Relaxed surfaces of MgHfB2O6 (R-3)

Miller indices refer to the conventional cell with roughly a = 4.7 Å, c = 14.8 Å. A slab's termination, or an adsorbate's site, needn't be the most stable one. Unless it was free, the lattice is the bulk crystal's, which may come from another functional.

A (01-12) slab (6 B, 3 Hf, 3 Mg and 18 O atoms), relaxed in r2SCAN+rVV10:
30
Lattice="4.7334 0 0 0 5.6995 0 0 0 27.8945" pbc="T T F"
O 1.138 4.746 8.758
B 4.579 4.69 9.125
O 3.766 0.114 9.352
O 3.981 3.491 9.526
Hf 2.367 4.6 10.308
Mg 4.671 1.742 10.364
O 1.711 2.701 10.991
O 0.819 5.698 11.238
B 2.361 2.187 12.104
O 3.739 2.222 12.139
O 3.395 5.103 12.128
B 0.036 5.113 12.202
O 1.668 1.683 13.177
O 0.685 4.472 13.239
Hf 0 2.653 13.947
Mg 2.367 5.502 13.947
O 4.048 0.833 14.656
O 3.066 3.623 14.718
B 4.697 0.193 15.693
O 1.338 0.202 15.767
O 0.994 3.083 15.755
B 2.372 3.119 15.79
O 3.915 5.307 16.657
O 3.023 2.604 16.903
Mg 0.062 3.564 17.53
Hf 2.367 0.706 17.587
O 0.752 1.814 18.369
O 0.968 5.192 18.543
B 0.155 0.616 18.77
O 3.595 0.559 19.137

A (10-17) slab (24 B, 12 Hf, 12 Mg and 72 O atoms), relaxed in r2SCAN+rVV10:
120
Lattice="9.4668 0 0 -2.3667 10.7937 0 0 0 26.5428" pbc="T T F"
O 5.613 0.416 7.593
O 0.907 0.499 7.582
O 8.075 1.064 7.676
B -0.05 1.361 7.913
O 3.456 1.255 7.989
B 4.789 1.415 8.006
Mg 7.339 2.801 8.189
O 1.09 8.514 8.298
O 5.848 8.465 8.374
O 0.102 2.616 8.506
O 5.389 2.612 8.521
Hf 4.664 10.321 8.674
Hf 0.013 10.48 8.651
O 3.433 8.681 8.943
O -1.273 8.782 8.984
B 2.115 9.033 9.027
B 6.878 9.079 9.043
O 7.741 4.32 9.354
O 2.988 4.308 9.457
Mg -0.065 7.279 9.529
Mg 4.681 7.215 9.556
O 0.898 5.427 9.745
O 5.637 5.377 9.746
B 2.285 5.397 9.84
B 7.013 5.383 9.832
O 1.731 10.087 9.821
O 6.44 10.181 9.756
Hf 4.648 3.527 10.275
Hf 0.079 3.552 10.308
O 6.465 0.647 10.355
O 1.711 0.658 10.364
O 7.677 6.449 10.396
O 2.94 6.479 10.407
B 2.368 1.736 10.9
O 3.734 1.805 10.921
B 7.081 1.755 10.917
O 8.447 1.863 10.913
O 0.668 7.971 11.322
O 5.427 7.979 11.311
O 1.633 2.791 11.418
O 6.326 2.806 11.389
Mg 4.761 0.049 11.487
Mg 0.011 0.073 11.463
O -1.38 9.011 11.884
B -0.007 9.035 11.89
O 3.37 8.993 11.89
B 4.741 9.029 11.893
O -0.684 4.334 12.135
O 4.059 4.33 12.162
Hf 2.366 7.202 12.274
Hf 7.117 7.203 12.275
O 0.675 10.074 12.479
O 5.415 10.079 12.47
B -0.003 5.367 12.726
O 1.376 5.403 12.718
B 4.73 5.375 12.732
O 6.109 5.426 12.725
Mg 7.079 3.628 13.233
O 0.703 0.843 13.262
O 5.446 0.832 13.268
Mg 2.388 3.637 13.31
O -0.703 6.422 13.281
O 4.021 6.433 13.275
O 3.358 1.839 13.818
B 0.003 1.898 13.817
B 4.737 1.891 13.81
O 8.091 1.862 13.824
O 1.685 7.98 14.073
O 6.425 7.985 14.063
Hf 2.35 0.062 14.267
Hf 7.101 0.063 14.269
O 0.684 2.931 14.408
O 5.407 2.935 14.38
B 2.359 9.03 14.65
O -0.987 9.048 14.659
B 7.107 9.024 14.652
O 3.73 9.066 14.653
O 7.834 4.474 15.125
Mg -0.011 7.192 15.08
Mg 4.706 7.216 15.056
O 3.14 4.459 15.154
O 1.673 10.08 15.232
O 6.432 10.088 15.221
O 1.02 5.402 15.63
B 2.386 5.511 15.626
O 5.733 5.46 15.622
B 7.099 5.529 15.643
O 1.79 0.816 16.147
O 6.527 0.786 16.136
Hf -0.079 3.714 16.235
O 3.002 6.618 16.188
O 7.755 6.607 16.179
Hf 4.819 3.738 16.267
B 2.454 1.882 16.711
B 7.182 1.868 16.702
O 5.37 7.972 16.722
O 8.569 1.838 16.797
O 3.83 1.888 16.797
O 0.66 7.878 16.786
Mg 4.786 0.05 16.987
Mg -2.301 10.78 17.014
O 6.479 2.957 17.086
O 1.726 2.945 17.189
B 0.222 8.98 17.5
B 4.985 9.026 17.516
O -1.093 9.277 17.559
O 3.667 9.378 17.6
Hf 7.087 7.579 17.892
Hf 2.436 7.737 17.868
O -0.102 4.649 18.037
O 4.078 4.653 18.022
O 6.011 9.545 18.245
O 1.252 9.594 18.169
Mg 2.128 4.465 18.354
B 4.678 5.851 18.537
B 0.05 5.904 18.63
O 6.011 6.01 18.553
O 1.392 6.201 18.867
O 3.854 6.849 18.949
O -0.907 6.766 18.961

A (10-14) slab (8 B, 4 Hf, 4 Mg and 24 O atoms), relaxed in r2SCAN+rVV10:
40
Lattice="4.7334 0 0 0 7.4088 0 0 0 27.2149" pbc="T T F"
O 0.752 1.522 8.725
O 3.45 6.053 8.68
O 3.308 2.415 9.239
B 4.689 2.436 9.339
O 1.07 6.161 9.387
Hf 2.305 0.456 9.477
Mg 2.298 4.446 9.517
B 4.468 6.433 9.508
O 0.555 3.439 10.135
O 4.031 7.29 10.503
O 1.71 0.927 11.386
O 3.039 4.717 11.416
Hf 0.005 3.717 12.138
B 2.374 1.829 12.186
O 3.74 1.904 12.234
O 0.984 5.56 12.238
Mg 0.007 0.028 12.334
B 2.359 5.586 12.259
O 1.636 2.709 12.953
O 3.035 6.425 13.106
O 4.065 4.008 14.109
O 0.731 0.315 14.262
Mg 2.359 2.996 14.881
O 3.36 1.121 14.981
B 4.726 1.195 15.029
B 0.008 4.847 14.956
O 1.382 4.873 14.977
Hf 2.362 6.716 15.077
O 0.657 2.097 15.829
O 4.062 5.716 15.799
O 3.069 3.143 16.712
O 1.812 6.994 17.08
Hf 0.062 2.568 17.738
B 2.632 4 17.707
Mg 0.069 5.987 17.698
O 1.297 4.272 17.827
B 2.411 0.588 17.876
O 3.792 0.609 17.976
O 1.615 1.503 18.49
O 3.651 4.38 18.535

A (2-1-16) slab (12 B, 6 Hf, 6 Mg and 36 O atoms), relaxed in r2SCAN+rVV10:
60
Lattice="7.4088 0 0 -3.0241 7.6204 0 0 0 25.3365" pbc="T T F"
O 2.571 2.672 7.836
B 2.036 1.402 8.047
O 1.823 5.196 8.093
O 2.868 0.343 8.194
O 0.664 1.488 8.295
O -1.203 4.02 8.424
Mg 4.297 3.301 8.61
Hf 0.804 3.561 8.668
O -2.25 6.143 8.87
B -1.274 5.312 9.067
B 2.626 5.557 9.128
O 2.587 6.836 9.631
O 3.28 4.528 9.822
Mg 0.102 0.032 9.933
O 4.671 1.803 9.886
O -0.16 5.521 9.944
Hf 0.653 7.522 9.943
O 1.905 0.887 10.618
O 0.968 3.088 10.587
B 5.537 2.181 10.894
B 1.886 2.16 11.088
O 6.433 1.275 11.407
O 5.501 3.486 11.354
O 4.743 6.26 11.726
Mg -0.059 4.423 11.841
Hf 3.707 4.485 11.871
O 2.797 2.597 12.009
O 1.827 5.337 12.092
O 0.919 7.532 12.086
B 1.793 6.612 12.61
B -1.793 6.618 12.727
O 1.197 0.274 13.244
O 0.227 3.013 13.327
O -0.919 5.699 13.251
Hf 6.726 1.125 13.465
Mg 3.083 1.187 13.495
O 2.666 6.97 13.611
O 4 4.336 13.93
O 4.932 2.125 13.982
B 1.138 3.45 14.248
B 4.896 3.43 14.443
O 2.056 2.522 14.75
O 1.119 4.724 14.719
O 3.184 0.089 15.392
Mg 2.922 5.578 15.403
Hf -0.653 5.709 15.394
O -0.255 1.082 15.514
O 5.762 3.808 15.45
O 4.821 6.395 15.705
B 0.398 0.054 16.209
B 4.298 0.298 16.27
O 2.25 7.088 16.467
Hf 2.22 2.049 16.669
Mg 6.136 2.309 16.727
O 4.227 1.591 16.912
O 2.36 4.122 17.042
O 0.156 5.268 17.142
O 1.201 0.415 17.244
B 0.988 4.208 17.289
O 0.453 2.938 17.5
